Relaxed point defects in CsTlF4 (Pbcm)

Each is one defect in a periodic cell, named by the atoms that it adds and removes. Nearby atoms may have rearranged, and its site needn't be the most stable one. Unless it was free, the lattice is the bulk crystal's, which may come from another functional.

O in place of one F atom (Cs8F31OTl8, charge -1), relaxed in r2SCAN:
48
Lattice="6.564 8.4591 0 6.564 -8.4591 0 6.564 0 -8.5546" pbc="T T T"
Tl 13.192 -8.249 -8.55
Tl 13.127 4.305 -8.551
O 14.097 -6.343 -8.545
F 11.13 -4.752 -8.084
F 8.491 -0.721 -8.056
F 15.094 -0.495 -8.071
F 11.191 3.719 -8.084
Cs 9.727 1.639 -6.471
Cs 9.945 5.929 -6.471
F 13.734 -3.95 -6.374
Cs 10.004 -2.556 -6.428
F 5.849 0.131 -6.375
F 12.479 0.092 -6.421
Cs 16.299 1.706 -6.437
F 13.771 4.405 -6.409
F 15.066 -0.576 -4.807
F 11.188 3.65 -4.828
F 11.19 -4.82 -4.731
F 8.491 -0.573 -4.735
Tl 13.129 -4.22 -4.277
F 5.757 -2.116 -4.282
F 12.322 -2.115 -4.271
Tl 6.543 -0.004 -4.285
Tl 13.135 -0.012 -4.279
F 7.327 2.116 -4.257
F 13.894 2.113 -4.302
Tl 13.107 4.231 -4.272
F 8.489 -3.658 -3.814
F 11.197 0.588 -3.825
F 8.499 4.8 -3.754
F 4.624 0.575 -3.73
F 5.847 -4.365 -2.182
F 13.756 -0.256 -2.183
Cs 9.72 -5.878 -2.082
Cs 3.386 -1.707 -2.088
Cs 10.004 -1.676 -2.125
F 7.209 -0.17 -2.149
Cs 9.731 2.519 -2.123
F 5.911 4.129 -2.137
F 8.491 -3.516 -0.496
F 4.626 0.507 -0.468
F 11.138 0.529 -0.48
F 8.526 4.723 -0.491
Tl 6.621 -4.439 -0.007
F 5.895 -2.224 -0.015
Tl 6.564 -0.076 -0.008
F 7.214 2.114 0
F 5.895 6.453 -0.003

O in place of one F atom (Cs8F31OTl8, charge +1), loosely relaxed in r2SCAN:
48
Lattice="6.564 8.4591 0 6.564 -8.4591 0 6.564 0 -8.5546" pbc="T T T"
Tl 12.689 -4.538 -8.532
F 13.9 2.193 -8.503
Tl 13.006 4.235 -8.481
Tl 13.28 7.936 -8.51
F 10.633 -4.599 -8.309
F 15.246 -0.489 -8.231
F 8.724 -0.127 -8.218
F 11.096 3.589 -8.035
F 5.908 -0.383 -6.486
F 13.213 -3.923 -6.431
Cs 10.061 -2.431 -6.408
F 12.594 -0.021 -6.45
Cs 16.298 1.652 -6.363
F 13.716 4.403 -6.402
Cs 9.848 1.668 -6.346
Cs 9.856 5.868 -6.299
F 8.505 -0.598 -4.811
F 11.059 -4.82 -4.652
F 15.07 -0.6 -4.667
F 11.149 3.665 -4.734
F 7.205 2.058 -4.503
Tl 13.022 -4.285 -4.262
Tl 6.562 -0.093 -4.324
Tl 13.114 -0.08 -4.262
F 13.86 2.029 -4.292
F 12.283 -2.159 -4.171
Tl 13.094 4.139 -4.236
F 5.834 -2.192 -4.135
F 4.604 0.417 -3.947
F 11.191 0.525 -3.776
F 8.414 4.682 -3.801
F 8.454 -3.802 -3.705
Cs 9.868 -1.744 -2.311
Cs 9.807 -6.164 -2.217
F 5.715 -4.514 -2.152
F 7.315 -0.011 -2.206
Cs 9.556 2.401 -2.242
Cs 3.492 -1.848 -2.135
F 13.635 -0.352 -2.086
F 6.042 3.933 -2.063
F 4.773 0.437 -0.547
F 8.758 -3.713 -0.399
F 6.021 -2.257 -0.186
F 7.89 5.776 -0.216
O 8.182 -4.983 -0.067
F 5.278 6.341 -0.1
F 5.924 -6.912 -0.028
Tl 6.687 -0.081 -0.04

O in place of one F atom (Cs8F31OTl8, charge +3), loosely relaxed in r2SCAN:
48
Lattice="6.564 8.4591 0 6.564 -8.4591 0 6.564 0 -8.5546" pbc="T T T"
Tl 12.562 -4.565 -8.49
F 12.592 -2.371 -8.544
Tl 12.974 4.229 -8.514
Tl 13.255 7.956 -8.487
F 8.688 0.017 -8.377
F 10.478 -4.582 -8.328
F 15.244 -0.511 -8.244
F 11.012 3.644 -8.243
F 13.49 -4.374 -6.486
Cs 9.994 -2.298 -6.485
F 5.946 -0.317 -6.462
F 12.717 0.032 -6.453
Cs 16.164 1.726 -6.364
Cs 9.821 1.782 -6.355
F 13.591 4.356 -6.412
Cs 10.022 6.028 -6.199
F 11.104 -4.763 -4.732
F 8.526 -0.523 -4.744
F 11.149 3.74 -4.62
F 15.103 -0.524 -4.526
F 12.376 -2.189 -4.4
Tl 13.06 -4.304 -4.305
Tl 6.566 -0.096 -4.298
Tl 13.109 -0.092 -4.277
F 7.174 2.026 -4.337
F 13.814 2.016 -4.248
Tl 13.128 4.121 -4.222
F 5.945 -2.212 -4.103
F 4.579 0.297 -3.961
F 11.153 0.476 -3.955
F 8.456 4.616 -3.923
F 8.52 -3.911 -3.77
Cs 9.986 -1.802 -2.41
Cs 9.79 -6.28 -2.189
F 7.262 -0.129 -2.164
Cs 9.548 2.289 -2.224
F 5.875 -4.568 -2.089
Cs 3.468 -1.953 -2.111
F 13.402 -0.41 -2.098
F 6.079 4.062 -2.134
F 4.726 0.256 -0.402
F 8.717 -3.434 -0.293
F 7.849 5.752 -0.182
F 5.229 6.434 -0.055
F 5.983 -6.759 -0.002
O 8.268 -4.724 -0.021
Tl 6.697 -0.111 -0.034
F 7.24 2.178 -0.004

O in place of one F atom (Cs8F31OTl8, charge +2, atomic moments summing to 0.9 μB), loosely relaxed in r2SCAN:
48
Lattice="6.564 8.4591 0 6.564 -8.4591 0 6.564 0 -8.5546" pbc="T T T"
F 12.566 -6.774 -8.451
O 14.837 -4.684 -8.511
Tl 12.424 -4.576 -8.472
F 13.825 2.184 -8.502
Tl 12.984 4.244 -8.509
Tl 13.267 7.949 -8.482
F 10.345 -4.633 -8.347
F 8.687 0.015 -8.315
F 15.213 -0.622 -8.223
F 11.019 3.655 -8.182
F 13.548 -4.344 -6.618
F 5.909 -0.398 -6.474
F 12.613 0.001 -6.465
Cs 9.967 -2.376 -6.449
Cs 16.204 1.61 -6.364
F 13.608 4.444 -6.397
Cs 9.906 1.697 -6.341
Cs 10.082 5.978 -6.158
F 11.156 -4.794 -4.921
F 8.508 -0.564 -4.822
F 15.083 -0.604 -4.58
F 11.185 3.666 -4.635
F 12.344 -2.193 -4.372
F 7.227 2.041 -4.437
Tl 13.067 -4.306 -4.333
Tl 6.569 -0.101 -4.296
Tl 13.117 -0.075 -4.282
F 13.905 2.028 -4.297
Tl 13.142 4.126 -4.201
F 5.888 -2.21 -4.016
F 4.603 0.407 -3.954
F 11.19 0.538 -3.85
F 8.442 4.686 -3.905
F 8.482 -3.839 -3.59
Cs 9.984 -1.704 -2.389
Cs 9.479 2.36 -2.303
Cs 9.847 -6.198 -2.221
F 7.333 -0.071 -2.182
Cs 3.418 -1.859 -2.131
F 13.441 -0.342 -2.067
F 6.074 3.964 -2.124
F 5.86 -4.674 -2.043
F 4.768 0.344 -0.55
F 8.677 -3.441 -0.278
F 7.86 5.812 -0.186
F 5.261 6.369 -0.089
F 5.962 -2.388 -0.038
Tl 6.687 -0.117 -0.036

Hg in place of one Tl atom (Cs8F32HgTl7, charge -1), loosely relaxed in r2SCAN:
48
Lattice="6.564 8.4591 0 6.564 -8.4591 0 6.564 0 -8.5546" pbc="T T T"
Tl 13.173 -4.205 -8.552
F 14.072 -6.169 -8.512
F 13.908 2.107 -8.55
F 11.203 -4.72 -8.085
F 8.507 -0.6 -8.102
F 15.071 -0.545 -8.088
F 11.174 3.497 -8.057
Cs 16.367 1.676 -6.46
Cs 10.026 5.911 -6.46
F 13.774 -3.981 -6.393
Cs 9.92 -2.537 -6.423
F 12.459 0.149 -6.43
Cs 9.659 1.626 -6.413
F 13.754 4.404 -6.418
F 5.801 0.148 -6.256
F 15.083 -0.586 -4.922
F 11.19 -4.791 -4.78
F 11.193 3.643 -4.765
F 8.485 -0.582 -4.689
F 13.932 2.139 -4.368
F 12.354 -2.118 -4.291
Tl 13.171 0.003 -4.315
Tl 6.562 4.23 -4.276
Tl 13.129 4.229 -4.281
F 5.762 -2.138 -4.209
Tl 6.526 -0.001 -4.24
F 7.342 2.122 -4.242
F 11.211 0.58 -3.864
F 8.499 -3.644 -3.791
F 8.499 4.792 -3.777
F 4.608 0.579 -3.64
F 13.919 -0.105 -2.303
F 5.902 3.989 -2.161
Cs 9.66 -5.918 -2.098
F 5.943 -4.407 -2.142
Cs 3.333 -1.681 -2.1
Cs 10.033 -1.635 -2.14
F 7.231 -0.161 -2.125
Cs 9.772 2.535 -2.133
F 8.513 -3.499 -0.497
F 4.623 0.544 -0.472
F 11.192 0.594 -0.466
F 8.481 4.72 -0.48
F 5.779 -2.109 -0.007
Tl 6.564 -0.002 0
Tl 6.514 4.203 -0.004
F 5.616 6.168 -0.034
Hg 6.568 8.458 -0.006

Hg in place of one Tl atom (Cs8F32HgTl7, charge +1), loosely relaxed in r2SCAN:
48
Lattice="6.564 8.4591 0 6.564 -8.4591 0 6.564 0 -8.5546" pbc="T T T"
F 12.359 -2.13 -8.496
F 12.355 6.36 -8.504
F 15.095 -0.495 -8.159
F 11.184 -4.895 -8.117
F 11.187 3.717 -8.092
F 8.352 -0.55 -8.036
F 5.947 0.203 -6.522
F 13.73 -4.096 -6.43
Cs 9.986 -2.593 -6.422
F 12.542 0.216 -6.412
Cs 9.762 1.758 -6.4
F 13.803 4.265 -6.431
Cs 9.886 5.922 -6.42
Cs 16.168 1.746 -6.349
F 11.177 -4.783 -4.757
F 8.504 -0.553 -4.838
F 11.173 3.686 -4.736
F 15.043 -0.568 -4.639
F 5.814 -2.109 -4.421
Tl 13.116 -4.236 -4.281
F 12.344 -2.112 -4.28
Tl 6.581 -0.009 -4.318
Tl 13.092 -0.008 -4.269
F 7.324 2.099 -4.277
Tl 13.119 4.221 -4.29
F 13.861 2.091 -4.19
F 4.629 0.547 -3.95
F 8.496 -3.699 -3.835
F 8.495 4.768 -3.818
F 11.175 0.542 -3.73
Cs 9.778 -5.943 -2.158
Cs 3.517 -1.765 -2.237
Cs 9.904 -1.775 -2.174
F 7.101 -0.262 -2.169
Cs 9.691 2.578 -2.157
F 5.882 -4.299 -2.147
F 13.754 -0.189 -2.069
F 5.921 4.092 -2.138
F 11.342 0.53 -0.557
F 8.485 -3.739 -0.47
F 8.479 4.877 -0.475
F 4.568 0.478 -0.417
F 7.326 -6.379 -0.063
F 7.306 2.104 -0.093
Tl 6.536 -4.244 -0.011
Tl 6.549 -0.012 -0.013
Hg 13.129 -0.012 -0.018
Tl 6.571 4.22 -0.008

Hg in place of one Tl atom (Cs8F32HgTl7, atomic moments summing to 1 μB), loosely relaxed in r2SCAN:
48
Lattice="6.564 8.4591 0 6.564 -8.4591 0 6.564 0 -8.5546" pbc="T T T"
F 12.357 -2.125 -8.49
F 12.288 6.286 -8.51
F 11.182 -4.817 -8.109
F 15.085 -0.516 -8.14
F 11.179 3.614 -8.088
F 8.425 -0.583 -8.044
Cs 9.93 5.904 -6.455
F 13.751 -4.082 -6.424
Cs 9.947 -2.574 -6.431
F 5.902 0.217 -6.437
F 12.547 0.226 -6.415
Cs 9.712 1.689 -6.415
Cs 16.25 1.706 -6.402
F 13.8 4.262 -6.426
F 11.177 -4.793 -4.765
F 8.492 -0.572 -4.765
F 15.063 -0.578 -4.75
F 11.18 3.658 -4.759
F 5.784 -2.124 -4.389
Tl 13.117 -4.238 -4.286
F 12.345 -2.119 -4.31
Tl 6.548 -0.009 -4.311
Tl 13.127 -0.009 -4.267
F 7.326 2.102 -4.253
Tl 13.118 4.221 -4.291
F 13.89 2.107 -4.207
F 8.491 -3.673 -3.818
F 4.611 0.562 -3.832
F 11.185 0.556 -3.807
F 8.494 4.774 -3.814
F 5.878 -4.285 -2.156
Cs 3.429 -1.725 -2.182
Cs 9.958 -1.707 -2.163
F 7.111 -0.265 -2.162
F 5.906 4.072 -2.153
Cs 9.733 -5.926 -2.127
F 13.79 -0.213 -2.143
Cs 9.728 2.555 -2.149
F 8.493 -3.635 -0.488
F 11.255 0.56 -0.539
F 8.484 4.802 -0.482
F 4.585 0.501 -0.438
F 7.386 -6.304 -0.06
F 7.312 2.105 -0.092
Tl 6.562 -4.242 -0.018
Tl 6.552 -0.01 -0.011
Hg 13.122 -0.011 -0.013
Tl 6.545 4.222 -0.008

Ca in place of one Tl atom (CaCs8F32Tl7, charge -1), loosely relaxed in r2SCAN:
48
Lattice="6.564 8.4591 0 6.564 -8.4591 0 6.564 0 -8.5546" pbc="T T T"
Tl 13.151 -4.244 -8.552
F 13.915 -6.295 -8.543
F 13.89 2.118 -8.544
F 11.185 -4.723 -8.072
F 8.597 -0.585 -8.087
F 15.045 -0.604 -8.06
F 11.173 3.61 -8.075
Cs 9.67 1.617 -6.464
Cs 16.394 1.632 -6.503
F 13.78 -4.027 -6.404
Cs 9.916 -2.518 -6.431
F 5.963 0.158 -6.374
F 12.5 0.156 -6.418
F 13.756 4.397 -6.416
Cs 10.006 5.913 -6.431
F 11.195 -4.81 -4.77
F 15.076 -0.576 -4.811
F 11.2 3.645 -4.781
F 8.506 -0.579 -4.676
F 5.767 -2.127 -4.257
F 12.356 -2.118 -4.288
Tl 6.544 -0.003 -4.283
Tl 13.148 0.004 -4.273
F 7.335 2.119 -4.256
F 13.924 2.128 -4.313
Tl 6.561 4.229 -4.276
Tl 13.128 4.23 -4.28
F 11.185 0.575 -3.881
F 8.491 -3.645 -3.775
F 4.612 0.572 -3.753
F 8.493 4.807 -3.784
F 13.748 -0.138 -2.185
Cs 9.676 -5.92 -2.126
F 5.938 -4.398 -2.142
Cs 3.303 -1.636 -2.055
Cs 10.023 -1.622 -2.092
F 7.193 -0.163 -2.139
Cs 9.777 2.516 -2.125
F 5.898 4.037 -2.149
F 8.512 -3.606 -0.481
F 4.655 0.608 -0.503
F 11.105 0.584 -0.48
F 8.502 4.721 -0.491
F 5.802 -2.12 -0.01
Ca 0.005 -0.001 -0.002
Tl 6.566 -0.002 -0.001
Tl 6.538 4.241 -0.004
F 5.787 6.297 -0.004

Ca in place of one Tl atom (CaCs8F32Tl7, charge +1), loosely relaxed in r2SCAN:
48
Lattice="6.564 8.4591 0 6.564 -8.4591 0 6.564 0 -8.5546" pbc="T T T"
F 17.952 0.533 -8.511
Tl 13.073 4.222 -8.46
F 13.927 -6.33 -8.405
Tl 13.146 -4.265 -8.424
F 9.246 -0.254 -8.404
Ca 7.085 -0.111 -8.321
F 12.593 6.35 -8.221
F 15.25 -0.406 -8.068
F 11.107 3.672 -8.093
F 11.192 -4.688 -7.901
F 18.032 0.423 -6.903
F 12.683 0.194 -6.596
F 13.818 -4.165 -6.29
Cs 9.965 -2.357 -6.346
Cs 9.689 1.901 -6.27
Cs 15.743 2.092 -6.346
F 13.649 4.262 -6.281
Cs 9.905 6.029 -6.285
F 7.561 -0.309 -5.852
F 4.799 0.37 -5.098
F 11.137 -4.922 -4.578
F 11.144 3.815 -4.555
F 15.052 -0.43 -4.545
F 12.375 -2.169 -4.422
Tl 13.041 -0.034 -4.258
Tl 6.497 4.161 -4.196
Tl 6.548 -4.193 -4.108
F 13.722 2.106 -4.063
F 5.821 -2.035 -3.953
F 11.007 0.359 -4.025
F 7.296 2.012 -3.98
Tl 6.633 -0.037 -3.927
F 8.485 -3.561 -3.751
F 8.442 4.618 -3.69
F 7.955 -0.315 -2.233
Cs 3.341 -1.938 -2.105
Cs 9.653 -6.039 -2.006
F 5.893 -4.421 -1.994
F 13.306 -0.269 -2.048
F 5.42 0.291 -1.963
Cs 9.832 2.423 -2.004
F 5.846 4.239 -2.049
Cs 10.396 -1.901 -1.882
F 8.455 -3.575 -0.408
F 8.521 4.612 -0.255
Tl 6.734 -0.1 -0.195
F 7.125 2.047 -0.211
F 5.835 -2.049 -0.053

Ca in place of one Tl atom (CaCs8F32Tl7, atomic moments summing to 0.9 μB), loosely relaxed in r2SCAN:
48
Lattice="6.564 8.4591 0 6.564 -8.4591 0 6.564 0 -8.5546" pbc="T T T"
Tl 13.15 -4.252 -8.552
F 13.897 -6.325 -8.537
F 13.872 2.127 -8.55
F 11.194 -4.773 -8.088
F 8.611 -0.594 -8.09
F 15.062 -0.567 -8.088
F 11.182 3.627 -8.079
F 13.767 -4.042 -6.409
Cs 9.954 -2.546 -6.422
F 12.517 0.148 -6.407
F 5.961 0.159 -6.401
Cs 9.722 1.668 -6.415
Cs 16.32 1.671 -6.427
F 13.748 4.411 -6.418
Cs 9.985 5.919 -6.433
F 11.189 -4.791 -4.772
F 15.068 -0.579 -4.784
F 11.194 3.653 -4.758
F 8.501 -0.573 -4.726
Tl 6.564 -4.229 -4.279
F 5.784 -2.12 -4.268
F 12.357 -2.117 -4.281
Tl 6.551 0.003 -4.299
Tl 13.142 -0.002 -4.258
F 7.335 2.118 -4.268
F 13.907 2.12 -4.296
Tl 6.563 4.229 -4.277
F 8.498 -3.653 -3.798
F 4.622 0.575 -3.777
F 11.192 0.572 -3.83
F 8.502 4.788 -3.784
F 13.74 -0.147 -2.157
Cs 9.703 -5.922 -2.124
F 5.947 -4.413 -2.14
Cs 3.375 -1.674 -2.131
Cs 9.971 -1.67 -2.141
F 7.172 -0.153 -2.15
Cs 9.74 2.545 -2.135
F 5.916 4.049 -2.146
F 8.509 -3.626 -0.477
F 4.632 0.569 -0.471
F 11.086 0.594 -0.47
F 8.496 4.772 -0.474
F 5.819 -2.128 -0.007
Ca 0.002 0 -0.002
Tl 6.564 -0.001 -0.001
Tl 6.542 4.251 -0.004
F 5.8 6.326 -0.015

Sr in place of one Tl atom (Cs8F32SrTl7, charge -1), relaxed in r2SCAN:
48
Lattice="6.564 8.4591 0 6.564 -8.4591 0 6.564 0 -8.5546" pbc="T T T"
Tl 13.167 -4.189 -8.553
F 14.005 -6.203 -8.523
F 13.934 2.101 -8.529
F 11.215 -4.729 -8.08
F 8.757 -0.613 -8.068
F 11.167 3.539 -8.058
F 15.007 -0.65 -8.013
Cs 16.347 1.66 -6.508
F 13.771 -3.986 -6.399
Cs 9.935 -2.553 -6.4
F 12.451 0.159 -6.433
Cs 9.697 1.607 -6.426
F 13.74 4.411 -6.419
Cs 10.012 5.894 -6.432
F 5.853 0.162 -6.283
F 15.088 -0.579 -4.886
F 11.202 -4.828 -4.768
F 11.198 3.644 -4.769
F 8.472 -0.579 -4.69
F 13.924 2.133 -4.352
Tl 6.565 -4.228 -4.28
F 12.354 -2.118 -4.28
Tl 13.169 -0.003 -4.325
F 7.343 2.121 -4.259
Tl 6.562 4.23 -4.276
F 5.768 -2.13 -4.224
Tl 6.526 0.007 -4.23
F 11.222 0.576 -3.864
F 8.494 -3.644 -3.786
F 8.487 4.829 -3.788
F 4.602 0.574 -3.677
F 13.865 -0.125 -2.276
Cs 9.759 2.553 -2.155
F 5.909 3.988 -2.155
Cs 9.672 -5.902 -2.126
F 5.955 -4.411 -2.141
Cs 3.354 -1.665 -2.053
Cs 9.993 -1.612 -2.127
F 7.238 -0.168 -2.122
F 8.52 -3.543 -0.496
F 10.944 0.609 -0.497
F 4.69 0.651 -0.549
F 8.466 4.733 -0.487
F 5.758 -2.103 -0.024
Sr 0.004 -0.003 -0.004
Tl 6.565 -0.002 0
Tl 6.519 4.183 -0.002
F 5.684 6.2 -0.026

Sr in place of one Tl atom (Cs8F32SrTl7, charge +1), loosely relaxed in r2SCAN:
48
Lattice="6.564 8.4591 0 6.564 -8.4591 0 6.564 0 -8.5546" pbc="T T T"
F 13.825 -6.389 -8.46
Tl 13.124 -4.308 -8.453
F 9.48 -0.117 -8.485
F 17.913 0.525 -8.444
Tl 13.005 4.254 -8.434
Sr 7.157 -0.413 -8.32
F 11.183 3.304 -8.143
F 12.074 6.216 -8.11
F 11.103 -4.608 -8.042
F 15.205 -0.357 -7.985
F 18.057 0.427 -6.877
F 12.664 0.279 -6.6
F 13.765 -4.276 -6.3
Cs 10.098 -2.306 -6.348
Cs 9.606 1.91 -6.272
Cs 15.803 2.089 -6.255
F 13.718 4.232 -6.316
Cs 9.761 6.014 -6.268
F 7.665 -0.435 -5.768
F 4.875 0.392 -5.03
F 11.156 -4.887 -4.561
F 11.165 3.832 -4.625
F 12.462 -2.193 -4.524
F 15.064 -0.382 -4.517
Tl 13.026 -0.04 -4.302
Tl 6.532 4.141 -4.172
Tl 6.566 -4.196 -4.148
F 10.969 0.301 -4.092
F 7.358 2.007 -3.97
F 13.675 2.094 -4.034
F 5.886 -2.042 -3.923
Tl 6.682 -0.039 -3.892
F 8.514 -3.611 -3.794
F 8.475 4.591 -3.643
F 7.99 -0.257 -2.182
Cs 3.471 -1.955 -2.134
F 13.186 -0.416 -2.135
Cs 9.924 2.366 -2.068
Cs 9.621 -6.138 -1.981
F 5.884 -4.38 -2.034
Cs 10.327 -1.976 -1.976
F 5.873 4.24 -2.037
F 5.459 0.355 -1.934
F 8.484 -3.69 -0.372
Tl 6.729 0.008 -0.174
F 7.314 2.185 -0.222
F 8.111 5.539 -0.146
F 5.95 -2.03 -0.03

Sr in place of one Tl atom (Cs8F32SrTl7, atomic moments summing to 0.9 μB), loosely relaxed in r2SCAN:
48
Lattice="6.564 8.4591 0 6.564 -8.4591 0 6.564 0 -8.5546" pbc="T T T"
F 14.005 -6.23 -8.476
Tl 13.166 -4.205 -8.545
F 13.906 2.112 -8.524
F 11.222 -4.787 -8.084
F 15.053 -0.574 -8.074
F 11.177 3.554 -8.065
F 8.71 -0.673 -8.026
Cs 10.003 5.9 -6.451
F 13.757 -3.972 -6.396
Cs 9.976 -2.584 -6.404
F 12.479 0.124 -6.419
Cs 9.749 1.663 -6.359
Cs 16.289 1.701 -6.408
F 13.71 4.45 -6.426
F 5.812 0.126 -6.31
F 15.081 -0.602 -4.861
F 11.184 -4.772 -4.781
F 8.455 -0.582 -4.762
F 11.183 3.667 -4.723
F 13.91 2.125 -4.359
Tl 6.564 -4.229 -4.28
F 12.362 -2.118 -4.253
Tl 6.523 0.01 -4.255
Tl 13.17 -0.009 -4.301
F 7.333 2.118 -4.295
Tl 6.564 4.229 -4.276
F 5.782 -2.123 -4.206
F 8.509 -3.667 -3.833
F 11.238 0.581 -3.793
F 8.508 4.77 -3.776
F 4.611 0.601 -3.698
Cs 3.408 -1.703 -2.152
Cs 9.941 -1.665 -2.195
F 13.89 -0.114 -2.249
Cs 9.718 2.584 -2.15
F 5.928 3.97 -2.159
Cs 9.685 -5.903 -2.107
F 5.982 -4.447 -2.133
F 7.21 -0.13 -2.137
F 8.514 -3.556 -0.489
F 4.641 0.576 -0.484
F 10.993 0.675 -0.538
F 8.463 4.791 -0.48
F 5.685 6.229 -0.079
F 5.786 -2.112 -0.032
Sr 0.003 -0.002 -0.002
Tl 6.564 -0.001 0
Tl 6.523 4.203 -0.012

Cr in place of one Tl atom (CrCs8F32Tl7, charge +3), relaxed in r2SCAN:
48
Lattice="6.564 8.4591 0 6.564 -8.4591 0 6.564 0 -8.5546" pbc="T T T"
Tl 13.064 -4.158 -8.544
F 12.67 6.763 -8.501
F 12.312 -2.101 -8.393
F 8.207 -0.419 -8.211
F 11.265 -5.06 -8.129
F 15.052 -0.582 -8.084
F 11.194 4.064 -8.145
F 6.225 0.142 -6.84
Cs 9.756 1.93 -6.51
F 13.749 -4.223 -6.434
Cs 9.956 -2.581 -6.394
F 12.541 0.397 -6.411
F 13.801 4.144 -6.434
Cs 16.077 1.783 -6.325
Cs 9.836 5.997 -6.267
F 8.472 -0.42 -5.117
F 11.203 -4.792 -4.731
F 11.184 3.708 -4.695
F 5.918 -2.094 -4.535
F 12.376 -2.107 -4.381
F 15.019 -0.471 -4.424
Tl 6.565 -4.229 -4.278
Tl 13.029 0.01 -4.311
Tl 6.564 4.229 -4.278
Tl 6.661 -0.009 -4.248
F 7.316 2.106 -4.175
F 4.67 0.47 -4.137
F 13.774 2.094 -4.023
F 8.509 -3.705 -3.858
F 8.49 4.79 -3.825
F 11.215 0.421 -3.449
Cs 9.856 -5.996 -2.289
Cs 3.615 -1.783 -2.234
Cs 9.738 2.581 -2.161
F 5.893 -4.145 -2.121
F 7.148 -0.399 -2.148
F 5.944 4.223 -2.121
Cs 9.936 -1.929 -2.044
F 13.468 -0.141 -1.719
F 4.639 0.58 -0.477
F 8.5 -4.064 -0.408
F 11.489 0.421 -0.35
F 8.43 5.058 -0.425
F 7.38 2.1 -0.164
F 7.026 -6.762 -0.055
Cr 0.002 0.001 -0.002
Tl 6.563 0 -0.002
Tl 6.63 4.159 -0.011

Cr in place of one Tl atom (CrCs8F32Tl7, charge +1, atomic moments summing to 1.9 μB), loosely relaxed in r2SCAN:
48
Lattice="6.564 8.4591 0 6.564 -8.4591 0 6.564 0 -8.5546" pbc="T T T"
Tl 13.082 -4.342 -8.546
F 12.452 -2.163 -8.484
Cr 6.565 -0.013 -8.545
Tl 13.128 -0.014 -8.547
Tl 13.174 4.315 -8.541
F 12.596 6.623 -8.521
F 8.245 -0.473 -8.177
F 11.149 -4.86 -8.083
F 15.11 -0.502 -8.147
F 11.208 3.926 -8.086
F 6.199 0.113 -6.738
Cs 9.735 1.764 -6.47
F 13.756 -4.189 -6.418
Cs 9.991 -2.52 -6.428
F 12.61 0.205 -6.369
Cs 16.154 1.748 -6.377
F 13.826 4.307 -6.404
Cs 9.856 5.96 -6.341
F 8.542 -0.541 -4.82
F 11.183 -4.784 -4.737
F 11.19 3.664 -4.747
F 5.818 -2.115 -4.424
F 15.047 -0.524 -4.447
Tl 6.613 -0.029 -4.35
F 12.373 -2.112 -4.259
F 7.317 2.087 -4.271
Tl 6.562 4.216 -4.265
Tl 13.123 4.217 -4.267
Tl 13.078 0.002 -4.187
F 4.647 0.503 -4.082
F 13.864 2.09 -4.11
F 8.49 -3.688 -3.777
F 8.502 4.761 -3.791
F 11.151 0.513 -3.714
Cs 9.831 -5.987 -2.193
Cs 3.54 -1.776 -2.157
F 7.082 -0.235 -2.167
F 5.862 -4.329 -2.127
Cs 9.955 -1.793 -2.061
Cs 9.7 2.492 -2.102
F 5.927 4.162 -2.111
F 13.493 -0.139 -1.792
F 8.542 4.835 -0.451
F 8.488 -3.955 -0.436
F 4.582 0.474 -0.388
F 11.446 0.448 -0.342
F 7.24 2.136 -0.051
F 7.098 -6.649 -0.018

Cr in place of one Tl atom (CrCs8F32Tl7, charge -1, atomic moments summing to 3.6 μB), loosely relaxed in r2SCAN:
48
Lattice="6.564 8.4591 0 6.564 -8.4591 0 6.564 0 -8.5546" pbc="T T T"
F 12.432 -2.181 -8.537
Tl 13.165 4.363 -8.546
F 12.519 6.6 -8.542
F 11.115 -4.834 -8.082
F 15.154 -0.55 -8.149
F 8.301 -0.536 -8.1
F 11.186 3.878 -8.071
F 6.09 0.156 -6.667
Cs 9.99 -2.499 -6.47
Cs 16.298 1.635 -6.45
Cs 9.704 1.687 -6.504
F 13.781 -4.167 -6.439
F 12.604 0.171 -6.354
F 13.839 4.401 -6.397
Cs 9.873 5.934 -6.359
F 11.146 -4.791 -4.773
F 8.579 -0.581 -4.78
F 11.207 3.63 -4.817
F 15.07 -0.532 -4.543
F 5.766 -2.125 -4.385
Tl 6.601 -0.024 -4.41
Tl 6.564 -4.23 -4.278
F 12.358 -2.099 -4.258
F 7.335 2.098 -4.299
Tl 6.564 4.229 -4.278
F 13.926 2.125 -4.173
Tl 13.091 0.024 -4.149
F 4.623 0.532 -4.013
F 11.112 0.579 -3.78
F 8.546 4.79 -3.782
F 8.485 -3.631 -3.74
Cs 9.817 -5.934 -2.198
F 5.853 -4.398 -2.159
F 7.091 -0.17 -2.205
Cs 9.991 -1.689 -2.054
Cs 3.394 -1.635 -2.106
Cs 9.704 2.497 -2.087
F 5.91 4.167 -2.118
F 13.6 -0.155 -1.892
F 8.507 -3.879 -0.484
F 11.39 0.536 -0.458
F 8.578 4.833 -0.475
F 4.54 0.55 -0.41
F 7.172 -6.599 -0.016
Tl 6.527 -4.362 -0.011
Tl 6.565 0 -0.002
Cr 13.127 0 -0.002
F 7.261 2.182 -0.019
